Relaxed surfaces of NiIrSi (Pnma)

Miller indices refer to the conventional cell with roughly a = 5.2 Å, b = 3.9 Å, c = 7.3 Å. A slab's termination, or an adsorbate's site, needn't be the most stable one. Unless it was free, the lattice is the bulk crystal's, which may come from another functional.

A (210) slab (16 Ir, 16 Ni and 16 Si atoms), relaxed in r2SCAN:
48
Lattice="7.4276 0 0 0 9.2469 0 0 0 21.4933" pbc="T T F"
Ni 5.256 0.271 7.28
Si 4.536 2.532 7.294
Ni 5.885 4.894 7.28
Si 6.605 7.155 7.294
Ir 6.899 2.345 7.499
Ir 4.243 6.969 7.499
Si 0.822 4.312 7.785
Ir 3.233 4.448 7.799
Si 2.891 8.935 7.785
Ir 0.48 9.071 7.799
Ni 2.127 1.985 7.893
Ni 1.587 6.609 7.893
Ni 5.351 3.494 9.308
Ni 5.79 8.117 9.308
Ir 4.166 1.088 9.433
Ir 6.976 5.712 9.433
Si 6.644 1.087 9.451
Si 4.498 5.711 9.451
Si 2.937 3.087 9.872
Si 0.776 7.711 9.872
Ir 0.508 3.132 9.989
Ir 3.206 7.756 9.989
Ni 1.607 0.728 10.108
Ni 2.107 5.351 10.108
Ni 5.821 2.083 11.385
Ni 5.321 6.706 11.385
Ir 4.222 4.302 11.504
Ir 6.92 8.925 11.504
Si 6.651 4.347 11.621
Si 4.49 8.97 11.621
Si 0.784 1.723 12.042
Si 2.93 6.347 12.042
Ir 3.262 1.722 12.06
Ir 0.452 6.345 12.06
Ni 1.637 3.94 12.186
Ni 2.076 8.563 12.186
Ni 5.3 0.825 13.601
Ni 5.841 5.449 13.601
Ir 6.947 2.986 13.694
Si 4.536 3.122 13.708
Ir 4.194 7.61 13.694
Si 6.605 7.745 13.708
Ir 0.529 0.465 13.994
Ir 3.185 5.088 13.994
Si 2.891 0.279 14.199
Ni 2.171 2.539 14.213
Si 0.822 4.902 14.199
Ni 1.543 7.163 14.213

A (210) slab with H added as an adsorbate (1 H, 16 Ir, 16 Ni and 16 Si atoms), relaxed in r2SCAN with the first 24 atoms held:
49
Lattice="7.4276 0 0 0 9.2469 0 0 0 21.4933" pbc="T T F"
Ni 5.256 0.271 6.03
Si 4.536 2.532 6.044
Ni 5.885 4.894 6.03
Si 6.605 7.155 6.044
Ir 6.899 2.345 6.249
Ir 4.243 6.969 6.249
Si 0.822 4.312 6.535
Ir 3.233 4.448 6.549
Si 2.891 8.935 6.535
Ir 0.48 9.071 6.549
Ni 2.127 1.985 6.643
Ni 1.587 6.609 6.643
Ni 5.351 3.494 8.058
Ni 5.79 8.117 8.058
Ir 4.166 1.088 8.183
Si 6.644 1.087 8.201
Si 4.498 5.711 8.201
Ir 6.976 5.712 8.183
Si 2.937 3.087 8.622
Si 0.776 7.711 8.622
Ir 0.508 3.132 8.739
Ir 3.206 7.756 8.739
Ni 1.607 0.728 8.858
Ni 2.107 5.351 8.858
Ni 5.812 2.089 10.127
Ni 5.324 6.709 10.132
Ir 6.927 8.937 10.25
Ir 4.208 4.313 10.267
Si 6.644 4.349 10.365
Si 4.493 8.969 10.381
Si 0.797 1.73 10.793
Ir 3.266 1.73 10.808
Ir 0.455 6.347 10.814
Si 2.94 6.349 10.811
Ni 1.638 3.95 10.926
Ni 2.077 8.566 10.94
Ni 5.838 5.443 12.343
Ni 5.3 0.838 12.357
Ir 6.934 2.98 12.428
Ir 4.202 7.639 12.43
Si 6.609 7.757 12.445
Si 4.522 3.124 12.49
Ir 0.534 0.469 12.745
Ir 3.193 5.086 12.813
Si 2.899 0.309 12.944
Si 0.824 4.879 12.919
Ni 2.165 2.551 12.966
Ni 1.523 7.154 12.968
H 3.465 5.698 14.272

A (210) slab with CO added as an adsorbate (1 C, 16 Ir, 16 Ni, 1 O and 16 Si atoms), relaxed in r2SCAN with the first 24 atoms held:
50
Lattice="7.4276 0 0 0 9.2469 0 0 0 21.4933" pbc="T T F"
Ni 5.256 0.271 6.03
Si 4.536 2.532 6.044
Ni 5.885 4.894 6.03
Si 6.605 7.155 6.044
Ir 6.899 2.345 6.249
Ir 4.243 6.969 6.249
Si 0.822 4.312 6.535
Ir 3.233 4.448 6.549
Si 2.891 8.935 6.535
Ir 0.48 9.071 6.549
Ni 2.127 1.985 6.643
Ni 1.587 6.609 6.643
Ni 5.351 3.494 8.058
Ni 5.79 8.117 8.058
Ir 4.166 1.088 8.183
Si 6.644 1.087 8.201
Si 4.498 5.711 8.201
Ir 6.976 5.712 8.183
Si 2.937 3.087 8.622
Si 0.776 7.711 8.622
Ir 0.508 3.132 8.739
Ir 3.206 7.756 8.739
Ni 1.607 0.728 8.858
Ni 2.107 5.351 8.858
Ni 5.816 2.08 10.127
Ni 5.322 6.713 10.13
Ir 4.215 4.308 10.247
Ir 6.946 8.948 10.293
Si 6.645 4.343 10.362
Si 4.497 8.963 10.361
Si 0.793 1.707 10.834
Ir 3.258 1.72 10.795
Ir 0.444 6.342 10.801
Si 2.91 6.345 10.79
Ni 1.634 3.941 10.93
Ni 2.057 8.579 10.949
Ni 5.277 0.81 12.33
Ni 5.834 5.42 12.346
Ir 6.933 2.992 12.41
Si 4.525 3.117 12.444
Ir 4.182 7.58 12.431
Si 6.578 7.682 12.446
Ir 3.178 5.071 12.743
Si 2.927 0.277 12.879
Ir 0.48 0.364 12.937
Ni 2.186 2.517 12.942
Si 0.818 4.883 12.959
Ni 1.542 7.117 12.965
C 0.108 0.734 14.725
O 7.305 0.958 15.826

A (210) slab (16 Ir, 16 Ni and 16 Si atoms), relaxed in HSE06+D4 with the first 24 atoms held:
48
Lattice="7.4276 0 0 0 9.2469 0 0 0 21.4933" pbc="T T F"
Ni 5.256 0.271 6.03
Si 4.536 2.532 6.044
Ni 5.885 4.894 6.03
Si 6.605 7.155 6.044
Ir 6.899 2.345 6.249
Ir 4.243 6.969 6.249
Si 0.822 4.312 6.535
Ir 3.233 4.448 6.549
Si 2.891 8.935 6.535
Ir 0.48 9.071 6.549
Ni 2.127 1.985 6.643
Ni 1.587 6.609 6.643
Ni 5.351 3.494 8.058
Ni 5.79 8.117 8.058
Ir 4.166 1.088 8.183
Si 6.644 1.087 8.201
Si 4.498 5.711 8.201
Ir 6.976 5.712 8.183
Si 2.937 3.087 8.622
Si 0.776 7.711 8.622
Ir 0.508 3.132 8.739
Ir 3.206 7.756 8.739
Ni 1.607 0.728 8.858
Ni 2.107 5.351 8.858
Ni 5.82 2.06 10.098
Ni 5.321 6.684 10.098
Ir 4.225 4.288 10.211
Ir 6.916 8.911 10.211
Si 6.641 4.357 10.32
Si 4.5 8.98 10.32
Si 0.777 1.712 10.736
Si 2.937 6.335 10.736
Ir 3.254 1.714 10.787
Ir 0.46 6.337 10.787
Ni 1.648 3.924 10.885
Ni 2.066 8.548 10.885
Ni 5.291 0.808 12.305
Ni 5.85 5.432 12.305
Ir 6.949 2.981 12.363
Si 4.556 3.129 12.371
Ir 4.193 7.605 12.363
Si 6.585 7.753 12.371
Ir 0.539 0.453 12.664
Ir 3.175 5.076 12.664
Si 2.893 0.257 12.851
Ni 2.203 2.517 12.938
Si 0.821 4.881 12.851
Ni 1.511 7.14 12.938

A (210) slab with H added as an adsorbate (1 H, 16 Ir, 16 Ni and 16 Si atoms), relaxed in HSE06+D4 with the first 24 atoms held:
49
Lattice="7.4276 0 0 0 9.2469 0 0 0 21.4933" pbc="T T F"
Ni 5.256 0.271 6.03
Si 4.536 2.532 6.044
Ni 5.885 4.894 6.03
Si 6.605 7.155 6.044
Ir 6.899 2.345 6.249
Ir 4.243 6.969 6.249
Si 0.822 4.312 6.535
Ir 3.233 4.448 6.549
Si 2.891 8.935 6.535
Ir 0.48 9.071 6.549
Ni 2.127 1.985 6.643
Ni 1.587 6.609 6.643
Ni 5.351 3.494 8.058
Ni 5.79 8.117 8.058
Ir 4.166 1.088 8.183
Si 6.644 1.087 8.201
Si 4.498 5.711 8.201
Ir 6.976 5.712 8.183
Si 2.937 3.087 8.622
Si 0.776 7.711 8.622
Ir 0.508 3.132 8.739
Ir 3.206 7.756 8.739
Ni 1.607 0.728 8.858
Ni 2.107 5.351 8.858
Ni 5.824 2.062 10.099
Ni 5.33 6.687 10.094
Ir 4.215 4.299 10.206
Ir 6.932 8.915 10.217
Si 6.637 4.351 10.338
Si 4.509 8.979 10.317
Si 0.764 1.722 10.74
Si 2.933 6.342 10.735
Ir 3.26 1.708 10.804
Ir 0.464 6.345 10.779
Ni 1.646 3.922 10.892
Ni 2.076 8.55 10.885
Ni 5.296 0.81 12.313
Ni 5.859 5.454 12.317
Ir 6.942 3.015 12.364
Si 4.552 3.152 12.356
Ir 4.203 7.603 12.351
Si 6.595 7.766 12.39
Ir 0.527 0.477 12.706
Ir 3.167 5.082 12.668
Si 2.877 0.231 12.844
Si 0.813 4.921 12.843
Ni 2.207 2.498 12.947
Ni 1.489 7.164 12.95
H 0.227 1.243 14.092

A (210) slab with CO added as an adsorbate (1 C, 16 Ir, 16 Ni, 1 O and 16 Si atoms), relaxed in HSE06+D4 with the first 24 atoms held:
50
Lattice="7.4276 0 0 0 9.2469 0 0 0 21.4933" pbc="T T F"
Ni 5.256 0.271 6.03
Si 4.536 2.532 6.044
Ni 5.885 4.894 6.03
Si 6.605 7.155 6.044
Ir 6.899 2.345 6.249
Ir 4.243 6.969 6.249
Si 0.822 4.312 6.535
Ir 3.233 4.448 6.549
Si 2.891 8.935 6.535
Ir 0.48 9.071 6.549
Ni 2.127 1.985 6.643
Ni 1.587 6.609 6.643
Ni 5.351 3.494 8.058
Ni 5.79 8.117 8.058
Ir 4.166 1.088 8.183
Si 6.644 1.087 8.201
Si 4.498 5.711 8.201
Ir 6.976 5.712 8.183
Si 2.937 3.087 8.622
Si 0.776 7.711 8.622
Ir 0.508 3.132 8.739
Ir 3.206 7.756 8.739
Ni 1.607 0.728 8.858
Ni 2.107 5.351 8.858
Ni 5.818 2.056 10.093
Ni 5.317 6.688 10.095
Ir 4.215 4.291 10.204
Ir 6.938 8.925 10.239
Si 6.632 4.356 10.311
Si 4.505 8.971 10.311
Si 2.924 6.334 10.731
Si 0.769 1.7 10.758
Ir 3.245 1.705 10.781
Ir 0.459 6.334 10.776
Ni 1.644 3.917 10.883
Ni 2.053 8.559 10.895
Ni 5.26 0.799 12.297
Ir 6.935 2.994 12.333
Ni 5.846 5.409 12.297
Si 4.544 3.134 12.352
Ir 4.184 7.575 12.356
Si 6.562 7.687 12.355
Ir 3.162 5.067 12.662
Si 2.912 0.236 12.801
Ir 0.479 0.366 12.813
Ni 2.216 2.479 12.927
Si 0.815 4.876 12.856
Ni 1.505 7.109 12.947
C 0.085 0.775 14.59
O 7.269 1.015 15.678
